Relaxed structures from a DFT study of a free-standing (100) film of 6 cation layers cut from cubic (fluorite, Fm-3m) CeO2; with 3 H2O taken up on each face per 29 Å² cell

They can include metastable forms, forms that only their symmetry keeps from distorting, and reference structures, such as a clean host or a free molecule. Many lattices were held, and may come from another functional. Learned potentials proposed many of the starting structures, and made any amorphous part.

A film (12 Ce, 12 H and 30 O atoms), relaxed in r2SCAN+rVV10:
54
Lattice="5.4268 0 0 0 5.4268 0 0 0 34.2" pbc="T T F"
O 2.556 2.476 7.001
H 1.948 3.221 7.079
H 2.113 1.799 7.553
H 4.231 1.663 8.116
H 3.781 4.068 8.132
H 2.467 0.157 8.958
O 4.492 1.728 9.045
H 0.23 2.9 8.998
O 3.665 4.434 9.019
O 1.783 0.866 9.092
O 0.922 3.604 9.124
Ce 2.695 2.683 10.328
Ce 0.014 5.388 10.305
O 4.105 4.025 11.647
O 4.028 1.312 11.651
O 1.306 1.397 11.685
O 1.405 4.11 11.699
Ce 5.423 2.709 13.028
Ce 2.713 5.424 13.03
O 1.359 1.349 14.39
O 4.072 1.358 14.379
O 1.35 4.062 14.395
O 4.064 4.071 14.377
Ce 2.709 2.711 15.741
Ce 5.426 5.423 15.741
O 1.354 1.356 17.102
O 4.068 1.353 17.093
O 1.354 4.069 17.103
O 4.067 4.066 17.094
Ce 5.422 2.71 18.454
Ce 2.713 5.425 18.454
O 1.35 1.35 19.818
O 4.063 1.358 19.8
O 1.358 4.063 19.816
O 4.071 4.071 19.805
Ce 2.708 2.711 21.167
Ce 5.426 5.423 21.165
O 4.117 1.31 22.496
O 1.39 1.396 22.548
O 4.018 4.023 22.51
O 1.313 4.109 22.544
Ce 2.726 0.032 23.891
Ce 5.407 2.736 23.867
O 3.634 1.815 25.071
O 1.777 3.693 25.15
O 4.495 4.552 25.104
O 0.95 0.986 25.176
H 2.943 2.52 25.197
H 5.179 5.262 25.239
H 1.066 1.353 26.063
H 1.518 3.758 26.079
H 4.827 3.618 26.637
H 4.676 2.208 27.159
O 5.283 2.957 27.199

A film (12 Ce, 12 H and 30 O atoms), relaxed in r2SCAN+rVV10:
54
Lattice="5.4268 0 0 0 5.4268 0 0 0 34.5" pbc="T T F"
H 0.353 0.65 7.008
O 5.048 0.065 7.223
H 4.506 0.59 7.852
H 4.371 3.908 8.409
H 1.356 4.371 8.419
H 2.879 0.254 9.236
H 0.188 2.47 9.284
O 4.439 3.648 9.338
O 1.719 4.476 9.309
O 3.594 0.933 9.368
O 0.89 1.779 9.416
Ce 5.398 0.014 10.623
Ce 2.674 2.694 10.592
O 1.312 4.029 11.938
O 4.025 4.105 11.945
O 1.397 1.303 11.992
O 4.108 1.402 11.973
Ce 5.422 2.711 13.32
Ce 2.711 5.421 13.322
O 4.064 1.349 14.679
O 1.35 1.358 14.689
O 1.358 4.07 14.669
O 4.072 4.062 14.673
Ce 2.711 2.708 16.035
Ce 5.426 5.425 16.035
O 1.357 1.354 17.398
O 4.071 1.354 17.389
O 1.355 4.067 17.39
O 4.068 4.067 17.389
Ce 5.426 2.711 18.748
Ce 2.716 5.425 18.748
O 1.354 1.352 20.114
O 4.067 1.359 20.096
O 1.362 4.064 20.109
O 4.075 4.072 20.101
Ce 2.714 2.713 21.462
Ce 0.004 5.425 21.46
O 4.123 1.311 22.793
O 1.396 1.397 22.843
O 4.024 4.024 22.806
O 1.32 4.11 22.838
Ce 2.732 0.033 24.185
Ce 5.413 2.739 24.162
O 3.64 1.817 25.366
O 1.781 3.694 25.445
O 4.498 4.555 25.399
O 0.955 0.987 25.47
H 2.949 2.521 25.492
H 5.183 5.265 25.532
H 1.072 1.353 26.357
H 1.52 3.759 26.374
H 4.827 3.621 26.941
H 4.661 2.195 27.402
O 5.266 2.941 27.492

A film (12 Ce, 12 H and 30 O atoms), relaxed in r2SCAN+rVV10:
54
Lattice="5.4268 0 0 0 5.4268 0 0 0 35" pbc="T T F"
H 0.345 4.762 7.003
O 5.039 5.343 7.226
H 4.505 4.816 7.859
H 1.36 1.036 8.434
H 4.371 1.497 8.422
H 2.882 5.152 9.25
O 1.72 0.93 9.324
H 0.189 2.936 9.298
O 4.441 1.758 9.351
O 0.891 3.627 9.432
O 3.596 4.473 9.381
Ce 2.676 2.712 10.606
Ce 5.4 5.392 10.637
O 4.026 1.301 11.959
O 1.314 1.377 11.952
O 4.109 4.004 11.986
O 1.399 4.103 12.005
Ce 5.423 2.695 13.334
Ce 2.712 5.412 13.336
O 1.358 1.336 14.683
O 4.072 1.344 14.686
O 1.35 4.048 14.702
O 4.064 4.057 14.692
Ce 2.71 2.698 16.047
Ce 5.425 5.408 16.047
O 1.355 1.341 17.402
O 4.068 1.338 17.402
O 1.355 4.054 17.41
O 4.068 4.052 17.4
Ce 5.423 2.697 18.76
Ce 2.713 5.41 18.76
O 1.35 1.336 20.12
O 4.065 1.345 20.115
O 1.358 4.05 20.125
O 4.072 4.059 20.106
Ce 2.708 2.697 21.471
Ce 0 5.41 21.474
O 4.113 1.297 22.824
O 1.392 1.381 22.848
O 4.02 4.007 22.801
O 1.32 4.095 22.853
Ce 2.732 0.011 24.203
Ce 5.412 2.727 24.168
O 3.656 1.803 25.442
O 4.489 4.52 25.371
O 0.962 0.958 25.467
H 2.954 2.5 25.544
O 1.762 3.666 25.467
H 5.176 5.214 25.543
H 1.056 1.286 26.374
H 1.458 3.768 26.377
H 4.568 2.133 26.95
O 5.271 2.373 27.594
H 4.958 3.187 27.997
